Relaxed structures: Fm-3m ErSb(100) on Im-3m W(110)

3 cells of ErSb(100) on 8 of W(110), with [001] along [001]; the film is strained by +3.2% and −2.7% in the plane and +0.2% along its normal. The learned potential PET-MAD placed the film on the substrate, for up to three pairs of terminations. DFT then relaxed up to 6 Å on each side of the interface, with the rest of the substrate held and the rest of the film rigid, and the same atoms of each slab alone.

The interface (12 Er, 12 Sb and 48 W atoms), relaxed in r2SCAN+rVV10:
72
Lattice="-3.6475 -5.1584 0 5.4713 -7.7376 0 0 0 38.4" pbc="T T F"
W -0.911 -9.024 7.697
W 1.825 -9.024 7.697
W -1.823 -6.445 7.697
W 0.913 -6.445 7.697
W 3.648 -6.445 7.697
W -2.735 -3.866 7.697
W 0.001 -3.866 7.697
W -0.911 -1.287 7.697
W 0.913 -10.315 9.848
W 0.001 -7.736 9.848
W 2.737 -7.736 9.848
W -3.646 -5.157 9.848
W -0.911 -5.157 9.848
W 1.825 -5.157 9.848
W -1.823 -2.578 9.848
W 0.913 -2.578 9.848
W 1.824 -9.027 12.075
W -1.824 -6.448 12.075
W 0.912 -6.448 12.075
W 3.647 -6.448 12.075
W -2.736 -3.869 12.075
W 0 -3.869 12.075
W 2.736 -3.869 12.075
W -0.912 -1.29 12.075
W 0.915 -10.314 14.313
W -0.001 -7.737 14.307
W 2.74 -7.737 14.31
W -3.645 -5.157 14.312
W -0.912 -5.154 14.312
W 1.823 -5.16 14.302
W -1.822 -2.578 14.312
W 0.912 -2.576 14.313
W 2.737 -11.599 16.546
W 1.822 -9.027 16.541
W -1.823 -6.449 16.544
W 0.915 -6.448 16.519
W 3.645 -6.435 16.541
W 0.012 -3.867 16.54
W 2.725 -3.878 16.535
W -0.905 -1.286 16.545
W 1.798 -12.855 18.721
W -0.022 -7.767 18.653
W -1.781 -2.588 18.718
W 0.954 -10.26 18.789
W 2.735 -7.712 18.771
W -0.887 -5.154 18.768
W 1.802 -5.191 18.762
W 0.947 -2.519 18.791
Sb 2.601 -9.272 21.134
Sb -2.317 -5.797 21.135
Sb 2.621 -4.024 21.061
Er 0.741 -6.694 21.288
Er 4.321 -6.633 21.378
Er -0.411 -3.299 21.377
Er 2.749 -9.014 24.287
Sb 0.398 -7.178 24.316
Er -2.116 -5.572 24.285
Er 2.228 -4.594 24.312
Sb 0.926 -11.581 24.369
Sb -0.279 -2.991 24.364
Sb 2.78 -8.967 27.316
Sb -2.083 -5.529 27.316
Sb 2.172 -4.669 27.316
Er 0.958 -11.546 27.407
Er 0.35 -7.247 27.407
Er -0.258 -2.948 27.407
Er 2.777 -8.965 30.312
Er -2.086 -5.526 30.312
Er 2.169 -4.667 30.312
Sb 0.955 -11.545 30.585
Sb 0.347 -7.246 30.585
Sb -0.261 -2.947 30.585

The strained slab of Fm-3m ErSb(100) alone (12 Er and 12 Sb atoms), relaxed in r2SCAN+rVV10:
24
Lattice="-3.6475 -5.1584 0 5.4713 -7.7376 0 0 0 23.04" pbc="T T F"
Sb 2.788 -8.963 6.824
Sb -2.076 -5.525 6.824
Sb 2.18 -4.665 6.824
Er 0.964 -11.543 7.085
Er 0.356 -7.244 7.085
Er -0.252 -2.945 7.085
Er 2.79 -8.964 9.952
Er -2.074 -5.526 9.952
Er 2.182 -4.666 9.952
Sb 0.966 -11.544 10.056
Sb 0.358 -7.245 10.056
Sb -0.25 -2.946 10.056
Sb 2.791 -8.967 13.022
Sb -2.072 -5.528 13.022
Sb 2.183 -4.668 13.022
Er 0.969 -11.545 13.113
Er 0.362 -7.247 13.113
Er -0.246 -2.948 13.113
Er 2.788 -8.965 16.017
Er -2.075 -5.526 16.017
Er 2.181 -4.666 16.017
Sb 0.966 -11.544 16.291
Sb 0.358 -7.246 16.291
Sb -0.25 -2.947 16.291
